Relaxed structures from a DFT study of Be on In's site at the In core of the 30° Shockley partial in InP (F-43m)

They can include metastable forms and reference structures, such as a clean host or a free molecule. Learned potentials proposed many of the starting structures, and made any amorphous part.

The defect in the perfect supercell (BeIn287P288), relaxed in r2SCAN:
576
Lattice="21.7031 -20.4618 0 21.7031 20.4618 0 0 0 16.707" pbc="T T T"
P 21.703 -17.906 0
In 24.114 -17.05 -0.001
P 16.882 -14.501 -0.001
P 24.12 -14.492 -0.001
In 19.293 -13.645 0
P 12.058 -11.088 0.001
P 19.295 -11.085 0
In 14.47 -10.235 0.001
In 21.708 -10.231 0
P 14.47 -7.675 0.001
P 21.712 -7.671 0
In 9.642 -6.823 0.001
In 16.883 -6.821 0.001
In 24.128 -6.822 -0.001
P 9.644 -4.264 0
P 16.881 -4.262 0
P 24.12 -4.262 -0.001
In 4.817 -3.411 0
In 12.056 -3.41 0.001
In 19.294 -3.407 0
P 4.822 -0.852 0
P 12.056 -0.851 0
P 26.529 -0.855 -0.001
P 40.989 -0.859 -0.001
P 19.291 -0.848 0
In 7.232 0.003 0
In 14.467 0.005 0
In 21.704 0.002 0
P 7.235 2.561 0
P 14.467 2.563 -0.001
P 21.701 2.561 -0.001
P 28.939 2.552 -0.001
In 9.646 3.42 -0.001
In 16.876 3.423 0
In 24.114 3.411 0
In 31.355 3.396 -0.001
In 38.581 3.399 -0.001
P 9.649 5.977 -0.001
P 24.112 5.97 -0.001
P 31.351 5.958 0
In 19.285 6.83 -0.002
In 26.524 6.819 0
In 33.761 6.813 0
P 26.523 9.378 0
In 21.692 10.234 -0.001
In 28.935 10.227 0.001
P 28.933 12.786 0.001
In 24.101 13.641 0
P 24.11 16.199 0
In 21.695 20.458 -0.001
In 34.989 -6.839 1.985
In 20.498 -17.053 2.088
P 20.501 -14.494 2.088
P 27.734 -14.492 2.088
In 15.676 -13.648 2.088
In 22.913 -13.639 2.088
P 15.677 -11.087 2.088
P 22.917 -11.081 2.087
P 30.148 -11.08 2.086
In 18.089 -10.232 2.088
In 25.331 -10.228 2.085
P 10.85 -7.675 2.09
P 18.091 -7.673 2.089
P 25.347 -7.67 2.082
P 32.565 -7.669 2.075
In 13.263 -6.822 2.09
In 20.504 -6.82 2.089
In 27.771 -6.825 2.068
P 6.025 -4.264 2.089
P 13.263 -4.263 2.089
P 20.5 -4.26 2.089
P 27.743 -4.266 2.084
P 34.966 -4.274 2.076
In 8.436 -3.41 2.089
In 15.675 -3.408 2.089
In 22.914 -3.41 2.088
In 30.162 -3.425 2.075
In 37.372 -3.422 2.079
P 1.201 -0.855 2.087
P 8.439 -0.852 2.088
P 22.91 -0.851 2.088
P 30.151 -0.863 2.083
P 37.377 -0.859 2.086
P 15.674 -0.849 2.089
In 3.612 -0.001 2.088
In 10.85 0.004 2.088
In 18.085 0.007 2.089
In 25.324 -0.002 2.088
In 32.572 -0.038 2.068
In 39.785 -0.006 2.087
P 32.562 2.53 2.082
P 3.616 2.557 2.088
P 10.851 2.563 2.087
P 18.082 2.567 2.088
P 25.32 2.557 2.088
P 39.79 2.555 2.088
In 6.027 3.412 2.088
In 13.262 3.422 2.087
In 20.495 3.416 2.088
In 27.734 3.406 2.088
In 34.968 3.397 2.085
P 13.26 5.979 2.084
P 20.492 5.974 2.087
P 27.731 5.966 2.088
P 34.968 5.959 2.087
In 8.442 6.827 2.087
In 22.904 6.824 2.088
In 30.145 6.813 2.089
In 15.661 6.861 2.073
P 15.647 9.422 2.051
P 22.902 9.381 2.087
P 30.143 9.373 2.089
In 10.858 10.24 2.079
In 18.064 10.246 2.08
In 25.314 10.23 2.089
In 32.554 10.227 2.089
P 18.036 12.801 2.051
P 25.311 12.789 2.089
In 20.454 13.64 2.073
In 27.724 13.639 2.09
P 20.487 16.198 2.084
In 22.897 17.048 2.087
P 14.45 12.802 4.14
P 21.704 -17.905 4.177
In 24.114 -17.051 4.177
P 16.883 -14.496 4.177
P 24.117 -14.493 4.177
In 19.295 -13.642 4.177
In 26.529 -13.639 4.176
P 12.059 -11.088 4.177
P 19.297 -11.082 4.177
P 26.531 -11.082 4.176
In 14.471 -10.234 4.177
In 21.71 -10.229 4.176
In 28.945 -10.23 4.174
P 14.472 -7.674 4.177
P 21.716 -7.67 4.175
P 28.949 -7.672 4.174
In 9.641 -6.823 4.178
In 16.885 -6.82 4.178
In 24.134 -6.822 4.17
In 31.366 -6.826 4.164
P 9.644 -4.264 4.177
P 16.882 -4.261 4.177
P 24.122 -4.263 4.175
P 31.355 -4.267 4.174
P 38.579 -4.264 4.174
In 4.816 -3.413 4.177
In 12.055 -3.409 4.177
In 19.294 -3.406 4.178
In 26.537 -3.416 4.172
In 33.77 -3.427 4.164
P 4.82 -0.854 4.176
P 12.056 -0.85 4.176
P 26.532 -0.856 4.174
P 33.765 -0.864 4.174
P 40.993 -0.854 4.176
P 19.291 -0.846 4.178
In 7.231 0 4.177
In 14.467 0.006 4.176
In 21.705 0.003 4.178
In 28.947 -0.009 4.172
In 36.174 -0.009 4.174
P 7.234 2.558 4.177
P 14.466 2.565 4.175
P 21.701 2.562 4.177
P 28.942 2.552 4.175
P 36.174 2.553 4.177
In 9.645 3.414 4.176
In 16.873 3.431 4.173
In 24.115 3.411 4.177
In 31.357 3.392 4.171
In 38.584 3.406 4.177
P 9.646 5.971 4.176
P 16.866 5.991 4.165
P 24.111 5.97 4.177
P 31.353 5.955 4.175
In 12.056 6.829 4.175
In 19.282 6.832 4.173
In 26.524 6.819 4.178
In 33.762 6.813 4.176
P 12.056 9.384 4.173
P 19.277 9.389 4.169
P 26.522 9.378 4.178
In 14.466 10.247 4.165
In 21.689 10.237 4.173
In 28.935 10.226 4.178
P 21.677 12.794 4.165
P 28.932 12.786 4.179
In 16.863 13.637 4.165
In 24.093 13.64 4.173
P 24.107 16.198 4.176
In 19.283 17.048 4.175
In 21.7 20.46 4.177
In 20.498 -17.053 6.266
P 20.5 -14.494 6.266
P 27.733 -14.493 6.265
In 15.677 -13.644 6.266
In 22.911 -13.64 6.266
P 15.679 -11.084 6.266
P 22.913 -11.082 6.266
P 30.146 -11.082 6.265
In 18.091 -10.231 6.266
In 25.327 -10.231 6.266
P 10.851 -7.676 6.266
P 18.095 -7.671 6.266
P 25.33 -7.672 6.265
P 32.558 -7.672 6.263
In 13.263 -6.822 6.266
In 20.51 -6.82 6.266
In 27.745 -6.824 6.265
In 34.972 -6.826 6.264
P 6.023 -4.265 6.265
P 13.263 -4.262 6.265
P 20.502 -4.26 6.265
P 27.739 -4.265 6.264
P 34.967 -4.266 6.263
In 8.435 -3.412 6.266
In 15.675 -3.407 6.265
In 22.917 -3.411 6.265
In 30.154 -3.418 6.264
In 37.377 -3.417 6.265
P 1.204 -0.853 6.266
P 8.438 -0.853 6.265
P 22.913 -0.852 6.264
P 30.148 -0.858 6.264
P 37.378 -0.856 6.265
P 15.673 -0.847 6.265
In 3.614 -0.001 6.266
In 10.849 0.002 6.265
In 18.083 0.014 6.265
In 25.327 -0.004 6.264
In 32.563 -0.013 6.265
In 39.788 -0.004 6.266
P 32.559 2.548 6.265
P 3.617 2.558 6.266
P 10.85 2.56 6.265
P 18.078 2.574 6.264
P 25.323 2.556 6.264
P 39.79 2.556 6.266
In 6.028 3.412 6.266
In 13.26 3.417 6.265
In 20.493 3.419 6.264
In 27.737 3.404 6.265
In 34.969 3.403 6.266
P 13.26 5.974 6.265
P 20.488 5.978 6.264
P 27.733 5.964 6.265
P 34.969 5.964 6.266
In 8.441 6.824 6.265
In 15.668 6.837 6.264
In 22.901 6.826 6.264
In 30.147 6.809 6.266
P 15.662 9.394 6.263
P 22.897 9.384 6.264
P 30.144 9.37 6.265
In 10.856 10.233 6.264
In 18.075 10.238 6.263
In 25.31 10.232 6.265
In 32.555 10.226 6.266
P 18.068 12.795 6.263
P 25.302 12.79 6.265
In 20.48 13.641 6.265
In 27.717 13.638 6.266
P 20.491 16.2 6.265
In 22.901 17.05 6.266
P 21.704 -17.905 8.354
In 24.114 -17.051 8.354
P 16.883 -14.496 8.354
P 24.117 -14.493 8.354
In 19.295 -13.642 8.355
In 26.529 -13.639 8.355
P 12.059 -11.088 8.354
P 19.297 -11.083 8.355
P 26.531 -11.082 8.354
In 14.471 -10.234 8.355
In 21.71 -10.229 8.356
In 28.945 -10.229 8.356
P 14.472 -7.674 8.354
P 21.716 -7.67 8.356
P 28.95 -7.672 8.355
In 9.641 -6.823 8.353
In 16.885 -6.82 8.354
In 24.133 -6.822 8.36
In 31.367 -6.826 8.364
P 9.644 -4.264 8.354
P 16.882 -4.261 8.353
P 24.122 -4.263 8.354
P 31.354 -4.266 8.354
P 38.579 -4.264 8.355
In 4.816 -3.413 8.355
In 12.055 -3.409 8.354
In 19.294 -3.406 8.353
In 26.537 -3.416 8.356
In 33.77 -3.428 8.364
P 4.82 -0.854 8.355
P 12.056 -0.85 8.354
P 26.532 -0.856 8.354
P 33.765 -0.865 8.355
P 40.993 -0.854 8.355
P 19.291 -0.846 8.351
In 7.231 0 8.354
In 14.467 0.006 8.354
In 21.705 0.003 8.352
In 28.947 -0.009 8.356
In 36.174 -0.009 8.357
P 7.233 2.558 8.354
P 14.466 2.565 8.354
P 21.701 2.562 8.351
P 28.941 2.552 8.354
P 36.174 2.552 8.355
In 9.644 3.414 8.354
In 16.874 3.431 8.357
In 24.115 3.411 8.352
In 31.357 3.392 8.36
In 38.584 3.406 8.355
P 9.645 5.971 8.354
P 16.866 5.991 8.363
P 24.111 5.97 8.351
P 31.353 5.955 8.356
In 12.056 6.829 8.355
In 19.281 6.832 8.355
In 26.524 6.819 8.352
In 33.762 6.813 8.356
P 12.056 9.384 8.355
P 19.277 9.389 8.357
P 26.522 9.378 8.352
In 14.466 10.247 8.362
In 21.689 10.237 8.355
In 28.935 10.226 8.353
P 14.45 12.802 8.389
P 21.677 12.794 8.364
P 28.932 12.786 8.352
In 16.863 13.637 8.363
In 24.093 13.64 8.358
P 24.108 16.198 8.355
In 19.283 17.048 8.355
In 21.7 20.46 8.355
In 20.497 -17.053 10.444
P 20.501 -14.494 10.443
P 27.734 -14.492 10.443
In 15.676 -13.648 10.444
In 22.913 -13.639 10.444
P 15.677 -11.087 10.443
P 22.917 -11.081 10.444
P 30.148 -11.079 10.444
In 18.089 -10.233 10.443
In 25.332 -10.228 10.446
P 10.85 -7.675 10.442
P 18.091 -7.673 10.442
P 25.347 -7.669 10.449
In 13.263 -6.822 10.442
In 20.504 -6.82 10.443
P 6.026 -4.264 10.442
P 13.263 -4.263 10.442
P 20.5 -4.26 10.441
P 27.743 -4.265 10.445
In 8.437 -3.41 10.442
In 15.675 -3.409 10.442
In 22.914 -3.41 10.442
P 1.201 -0.854 10.444
P 8.439 -0.851 10.443
P 22.91 -0.851 10.44
P 30.15 -0.863 10.445
P 37.377 -0.859 10.444
P 15.674 -0.849 10.442
In 3.612 -0.001 10.443
In 10.85 0.004 10.443
In 18.085 0.007 10.441
In 25.324 -0.002 10.441
In 39.785 -0.006 10.444
P 32.562 2.53 10.449
P 3.616 2.557 10.443
P 10.851 2.563 10.443
P 18.082 2.566 10.441
P 25.32 2.557 10.44
P 39.79 2.555 10.443
In 6.027 3.413 10.443
In 13.261 3.422 10.443
In 20.495 3.416 10.441
In 27.734 3.406 10.442
In 34.968 3.396 10.446
P 13.259 5.979 10.445
P 20.492 5.974 10.44
P 27.731 5.966 10.441
P 34.968 5.959 10.444
In 8.442 6.827 10.444
In 22.904 6.824 10.44
In 30.145 6.813 10.442
P 22.902 9.382 10.441
P 30.143 9.373 10.441
In 18.064 10.246 10.447
In 25.314 10.23 10.441
In 32.554 10.227 10.442
P 25.312 12.789 10.441
In 27.724 13.639 10.442
P 20.487 16.199 10.446
In 22.898 17.048 10.444
P 32.564 -7.669 10.452
In 27.771 -6.824 10.462
In 34.988 -6.838 10.544
P 34.966 -4.274 10.451
In 30.161 -3.424 10.454
In 37.371 -3.422 10.45
In 32.572 -0.038 10.462
In 15.661 6.861 10.456
P 15.647 9.422 10.475
In 10.858 10.24 10.451
P 18.036 12.801 10.476
In 20.455 13.64 10.457
P 21.703 -17.906 12.532
In 24.114 -17.05 12.532
P 16.881 -14.502 12.532
P 24.12 -14.491 12.532
In 19.293 -13.645 12.532
In 26.533 -13.635 12.533
P 12.058 -11.088 12.531
P 19.295 -11.085 12.531
P 26.541 -11.077 12.533
In 14.47 -10.235 12.531
In 21.708 -10.231 12.531
In 28.956 -10.219 12.54
P 14.47 -7.675 12.53
P 21.712 -7.672 12.531
P 28.998 -7.664 12.547
In 9.643 -6.823 12.531
In 16.883 -6.821 12.531
In 24.128 -6.822 12.532
P 9.644 -4.264 12.53
P 16.881 -4.262 12.53
P 24.119 -4.262 12.53
P 31.365 -4.275 12.534
P 38.571 -4.272 12.537
In 4.817 -3.411 12.531
In 12.056 -3.41 12.531
In 19.293 -3.407 12.53
In 26.535 -3.415 12.532
P 4.822 -0.852 12.531
P 12.056 -0.851 12.53
P 26.529 -0.855 12.53
P 33.773 -0.914 12.547
P 40.989 -0.859 12.532
P 19.291 -0.848 12.529
In 7.232 0.003 12.531
In 14.467 0.005 12.53
In 21.704 0.002 12.53
In 28.944 -0.008 12.532
In 36.167 -0.025 12.54
P 36.172 2.54 12.533
P 7.235 2.562 12.531
P 14.467 2.563 12.53
P 21.701 2.561 12.529
P 28.939 2.553 12.53
In 9.646 3.42 12.532
In 16.876 3.423 12.53
In 24.114 3.411 12.529
In 31.355 3.396 12.532
In 38.581 3.398 12.533
P 9.649 5.977 12.531
P 16.873 5.981 12.531
P 24.112 5.969 12.529
P 31.351 5.958 12.53
In 12.058 6.843 12.534
In 19.285 6.83 12.529
In 26.524 6.819 12.53
In 33.761 6.813 12.531
P 12.061 9.394 12.537
P 19.282 9.385 12.529
P 26.523 9.378 12.53
In 21.692 10.234 12.53
In 28.935 10.227 12.53
P 21.69 12.791 12.532
P 28.934 12.786 12.53
In 24.101 13.641 12.53
P 24.11 16.199 12.531
In 19.271 17.042 12.535
In 21.695 20.458 12.533
In 31.441 -6.838 12.602
In 33.806 -3.496 12.601
In 14.443 10.339 12.566
In 16.768 13.627 12.567
P 14.327 12.889 12.765
In 20.488 -17.064 14.62
P 20.497 -14.502 14.619
P 27.75 -14.477 14.619
In 15.675 -13.648 14.619
In 22.909 -13.644 14.619
P 15.677 -11.087 14.619
P 22.914 -11.084 14.619
P 30.191 -11.045 14.618
In 18.089 -10.233 14.619
In 25.328 -10.23 14.619
In 32.6 -10.124 14.617
P 10.85 -7.676 14.619
P 18.09 -7.673 14.619
P 25.337 -7.672 14.619
P 32.836 -7.575 14.616
In 13.263 -6.822 14.619
In 20.504 -6.82 14.619
In 27.757 -6.827 14.618
Be 34.965 -6.826 14.616
P 34.967 -4.564 14.616
P 6.026 -4.264 14.619
P 13.263 -4.263 14.619
P 20.5 -4.261 14.619
P 27.74 -4.266 14.617
In 37.291 -3.494 14.617
In 8.437 -3.411 14.619
In 15.675 -3.409 14.619
In 22.913 -3.411 14.619
In 30.159 -3.424 14.617
P 1.205 -0.852 14.619
P 8.439 -0.852 14.619
P 22.91 -0.851 14.618
P 30.149 -0.861 14.617
P 37.358 -0.912 14.619
P 15.674 -0.85 14.619
In 3.616 0.004 14.619
In 10.85 0.003 14.619
In 18.085 0.007 14.618
In 25.324 -0.002 14.618
In 32.568 -0.026 14.618
In 39.762 -0.034 14.619
P 32.559 2.539 14.619
P 39.781 2.534 14.619
P 3.623 2.563 14.619
P 10.851 2.561 14.619
P 18.082 2.566 14.618
P 25.32 2.557 14.618
In 6.034 3.424 14.619
In 13.261 3.42 14.618
In 20.495 3.416 14.618
In 27.734 3.406 14.618
In 34.967 3.398 14.619
P 13.261 5.976 14.618
P 20.493 5.973 14.617
P 27.731 5.965 14.618
P 34.967 5.96 14.619
In 15.666 6.846 14.618
In 22.904 6.823 14.618
In 30.144 6.812 14.619
In 8.46 6.856 14.619
P 15.662 9.397 14.617
P 22.903 9.381 14.617
P 30.143 9.373 14.619
In 18.069 10.243 14.617
In 25.314 10.231 14.619
In 32.554 10.226 14.619
P 18.065 12.796 14.617
P 25.312 12.789 14.619
In 20.471 13.64 14.618
In 27.724 13.639 14.619
P 20.492 16.199 14.618
In 22.9 17.051 14.619
P 14.326 12.889 16.468
In 31.443 -6.838 16.632
In 33.806 -3.497 16.632
In 26.533 -13.635 16.705
P 26.54 -11.078 16.705
In 28.955 -10.22 16.698
P 28.998 -7.665 16.689
P 31.364 -4.275 16.699
P 38.571 -4.272 16.698
In 26.535 -3.415 16.704
P 33.773 -0.915 16.689
In 28.944 -0.008 16.704
In 36.168 -0.024 16.698
P 36.172 2.541 16.705
P 16.873 5.981 16.704
In 12.058 6.844 16.703
P 12.061 9.394 16.698
P 19.282 9.385 16.704
In 14.443 10.34 16.669
P 21.689 12.791 16.705
In 16.767 13.626 16.668
In 19.27 17.042 16.703
